Relaxed structures: In0.125Ga0.875As/In0.125Al0.8125Ga0.0625As0.75Sb0.25 on GaAs(001)

Each layer is strained to the substrate's lattice, and an alloy is one quasirandom cell.

Bulk In0.125Al0.8125Ga0.0625As0.75Sb0.25, strained in its (001) plane (13 Al, 12 As, 1 Ga, 2 In and 4 Sb atoms), relaxed in r2SCAN+rVV10:
32
Lattice="7.9917 0 0 0 7.9917 0 0 0 12.0284" pbc="T T T"
Al 0.075 7.969 0.635
Al 3.925 7.982 0.649
Al 7.986 4.021 0.748
Al 4.008 4.011 0.768
As 1.986 4.11 2.134
As 1.98 7.868 2.123
Sb 6.018 0.002 2.226
As 6.016 4.032 2.211
In 1.898 1.999 3.614
Al 6.121 2.131 3.715
Al 1.973 5.978 3.699
Al 6.014 5.9 3.794
As 3.969 5.988 5.131
Sb 4.064 1.968 5.24
As 0.022 5.937 5.236
As 7.931 2.075 5.329
Al 7.971 7.984 6.601
Al 4.001 7.842 6.681
Al 0.003 4.024 6.829
In 3.984 4.09 6.928
Sb 1.972 7.972 8.29
Sb 6.007 7.969 8.309
As 1.872 4.02 8.402
As 6.113 4.013 8.409
Ga 1.984 2.074 9.852
Al 6.004 2.073 9.884
Al 1.97 5.909 9.895
Al 6.02 5.917 9.896
As 0.013 2.03 11.324
As 3.981 2.045 11.306
As 3.997 5.949 11.288
As 7.99 5.959 11.31

A superlattice of the two layers (20 Al, 42 As, 21 Ga, 7 In and 6 Sb atoms), relaxed in r2SCAN:
96
Lattice="7.9917 0 0 0 7.9917 0 0 0 35.3092" pbc="T T T"
In 0.004 7.95 0.614
Ga 0.035 4.059 0.657
Ga 3.977 7.847 0.737
Ga 3.946 4.121 0.762
As 6.013 4.14 2.064
As 1.966 4.029 2.189
As 5.927 7.851 2.153
As 2.049 7.968 2.222
Ga 2.006 2.006 3.605
In 5.981 2.022 3.557
Ga 1.982 5.993 3.653
Ga 6.004 5.973 3.658
As 0.076 1.997 5.094
As 3.915 2.005 5.105
As 3.992 5.982 5.055
As 7.99 5.995 5.083
Ga 0.011 -0.001 6.503
Ga 0.014 3.997 6.5
Ga 3.98 4.004 6.48
Ga 3.982 7.98 6.486
As 5.988 0.006 7.904
As 2.014 4.003 7.906
As 5.976 3.992 7.883
As 2.001 7.986 7.925
Ga 2.015 2.011 9.322
Ga 5.976 2.01 9.319
Ga 2.011 5.982 9.317
Ga 5.975 5.984 9.311
As 0 2.081 10.695
As 0.006 5.915 10.678
As 3.996 1.993 10.77
As 3.983 6 10.754
Ga 0.012 4.008 12.178
Ga 3.992 4.003 12.17
In 0.028 7.986 12.217
Ga 3.976 7.984 12.197
As 2.012 3.992 13.615
As 5.991 4.062 13.566
As 5.894 7.919 13.664
As 2.105 0.013 13.759
Ga 2.034 2.051 15.12
Ga 2.041 5.949 15.086
Ga 5.962 5.967 15.078
In 5.975 2.02 15.165
As 0.003 5.966 16.445
As 0.124 2.025 16.63
As 4.006 5.952 16.556
As 3.887 2.036 16.7
Al 0.098 7.928 17.89
Al 0.013 4.062 17.986
Al 3.906 7.951 17.982
Al 3.998 4.036 18.084
As 1.969 4.148 19.423
As 1.96 7.834 19.431
As 6.039 4.046 19.467
Sb 6.042 7.984 19.488
In 1.891 2.006 20.863
Al 6.139 2.135 20.962
Al 1.967 5.975 21.016
Al 6.025 5.9 21.065
As 3.982 5.982 22.408
Sb 4.072 1.966 22.477
As 0.013 5.935 22.525
As 7.934 2.078 22.588
Al 7.969 0 23.862
Al 4.008 7.849 23.936
Al 0.001 4.018 24.096
In 3.986 4.074 24.192
Sb 1.972 7.973 25.539
Sb 6.01 7.974 25.564
As 1.87 4.017 25.662
As 6.115 4.01 25.67
Ga 1.978 2.069 27.105
Al 6.013 2.071 27.137
Al 1.963 5.913 27.147
Al 6.028 5.919 27.145
As 3.985 2.039 28.533
As 3.999 5.953 28.516
As 0.01 2.024 28.589
As 7.987 5.961 28.576
Al 0.067 7.969 29.939
Al 3.932 7.983 29.899
Al 4.009 4.006 30.002
Al 7.981 4.016 30.04
As 2.014 4.095 31.381
As 2.006 7.876 31.382
Sb 5.989 0.001 31.515
As 5.98 4.027 31.475
In 1.951 1.997 32.884
Al 2.022 5.971 32.924
Al 6.06 2.137 32.994
Al 5.962 5.888 33.064
As 0.043 5.887 34.35
As 7.933 2.121 34.502
As 3.942 5.968 34.476
Sb 4.053 2.002 34.62
